Relaxed point defects in Ca6Ag16N (Im-3m)

Each is one defect in a periodic cell, named by the atoms that it adds and removes. Nearby atoms may have rearranged, and its site needn't be the most stable one. Unless it was free, the lattice is the bulk crystal's, which may come from another functional.

One interstitial H atom (Ag32Ca12HN2), relaxed in r2SCAN with the lattice free:
47
Lattice="-9.788 -0.0227 0.0227 -0.0227 -9.788 0.0227 -0.0227 -0.0227 9.788" pbc="T T T"
Ca -0.04 -2.531 0.005
Ca -2.528 -0.043 0.005
N -0.131 -0.135 0.097
Ag -4.928 -8.306 1.489
Ag -8.302 -4.932 1.489
Ag -1.513 -4.921 1.478
Ag -4.917 -1.517 1.478
Ag -7.379 -7.382 2.403
Ca -4.908 -4.912 2.381
Ag -2.496 -7.355 2.461
Ag -7.351 -2.499 2.461
Ag -2.492 -2.496 2.457
Ca -0.04 -0.043 2.493
Ag -0.026 -6.421 3.351
Ag -0.017 -3.425 3.387
Ag -6.417 -0.029 3.351
Ag -3.421 -0.02 3.387
Ag -8.321 -8.325 4.867
Ag -1.523 -8.306 4.894
Ca -4.935 -7.405 4.9
Ca -7.401 -4.939 4.9
N -4.888 -4.892 4.854
Ca -2.415 -4.912 4.874
Ca -4.908 -2.419 4.874
Ag -8.302 -1.527 4.894
Ag -1.513 -1.517 4.883
Ag -9.814 -6.38 6.341
Ag -6.353 -0.03 6.319
Ag -0.026 -3.389 6.383
Ag -3.385 -0.029 6.383
Ag -2.437 -7.382 7.344
Ag -7.291 -7.294 7.256
Ag -2.496 -2.499 7.316
Ag -7.379 -2.441 7.344
Ca -9.812 -9.816 7.355
Ca -4.935 -4.939 7.367
Ag -4.902 -8.325 8.287
Ag -8.321 -4.906 8.287
Ag -1.523 -4.932 8.268
Ag -4.928 -1.527 8.268
H -8.402 -8.405 8.367
Ca -7.39 -9.816 9.777
Ca -9.812 -7.393 9.777
Ag -6.376 -6.38 9.78
Ag -3.408 -6.444 9.779
Ag -6.44 -3.412 9.779
Ag -3.444 -3.448 9.77

One N vacancy (Ag48Ca18N2), relaxed in r2SCAN:
68
Lattice="0 -9.7818 0 -14.6726 4.8909 -4.8909 -29.3453 0 -19.5635" pbc="T T T"
Ca -39.121 0 -22.06
Ag -37.624 -4.891 -21.063
Ag -34.254 -1.529 -21.093
Ag -34.254 1.529 -21.093
Ag -32.764 -6.374 -19.564
Ag -35.74 -3.391 -19.564
Ag -32.764 -3.407 -19.564
Ca -36.617 0 -19.564
Ca -32.061 0 -19.564
Ag -35.74 3.391 -19.564
Ag -30.934 -4.891 -17.977
Ag -27.756 -4.891 -17.977
Ag -34.254 -1.529 -18.034
Ag -34.254 1.529 -18.034
Ag -26.977 -7.437 -17.219
Ag -31.713 -2.345 -17.219
Ag -26.977 -2.345 -17.219
Ag -31.713 2.345 -17.219
Ca -29.345 0 -16.809
Ag -29.345 -3.395 -16.168
Ag -25.926 0 -16.156
Ag -29.345 3.395 -16.168
Ca -24.448 -7.388 -14.673
Ca -26.96 -4.891 -14.673
N -24.454 -4.891 -14.673
Ca -24.448 -2.394 -14.673
Ag -27.756 -1.587 -14.673
Ag -27.756 1.587 -14.673
Ag -25.926 0 -13.189
Ag -22.951 0 -13.173
Ca -19.57 0 -12.278
Ca -24.448 -4.891 -12.176
Ag -22.009 -2.445 -12.227
Ag -22.009 2.445 -12.227
Ag -21.067 -4.891 -11.282
Ag -18.092 -4.891 -11.265
Ag -16.262 -6.477 -9.782
Ag -16.262 -3.304 -9.782
Ca -19.57 -2.497 -9.782
N -19.564 0 -9.782
Ca -17.058 0 -9.782
Ca -19.57 2.497 -9.782
Ag -18.092 -4.891 -8.298
Ag -14.673 -1.496 -8.286
Ag -14.673 1.496 -8.286
Ca -14.673 -4.891 -7.645
Ag -12.304 -7.235 -7.235
Ag -17.041 -2.546 -7.235
Ag -12.304 -2.546 -7.235
Ag -17.041 2.546 -7.235
Ag -16.262 0 -6.477
Ag -13.084 0 -6.477
Ag -9.764 -6.42 -6.42
Ag -9.764 -3.362 -6.42
Ag -8.278 -8.282 -4.891
Ca -11.957 -4.891 -4.891
Ca -7.401 -4.891 -4.891
Ag -11.254 -1.484 -4.891
Ag -8.278 -1.5 -4.891
Ag -11.254 1.484 -4.891
Ag -9.764 -6.42 -3.362
Ag -9.764 -3.362 -3.362
Ag -6.394 0 -3.391
Ca -4.897 -4.891 -2.394
Ag -7.336 -2.445 -2.445
Ag -7.336 2.445 -2.445
Ca 0 -7.027 0
Ca 0 -2.754 0
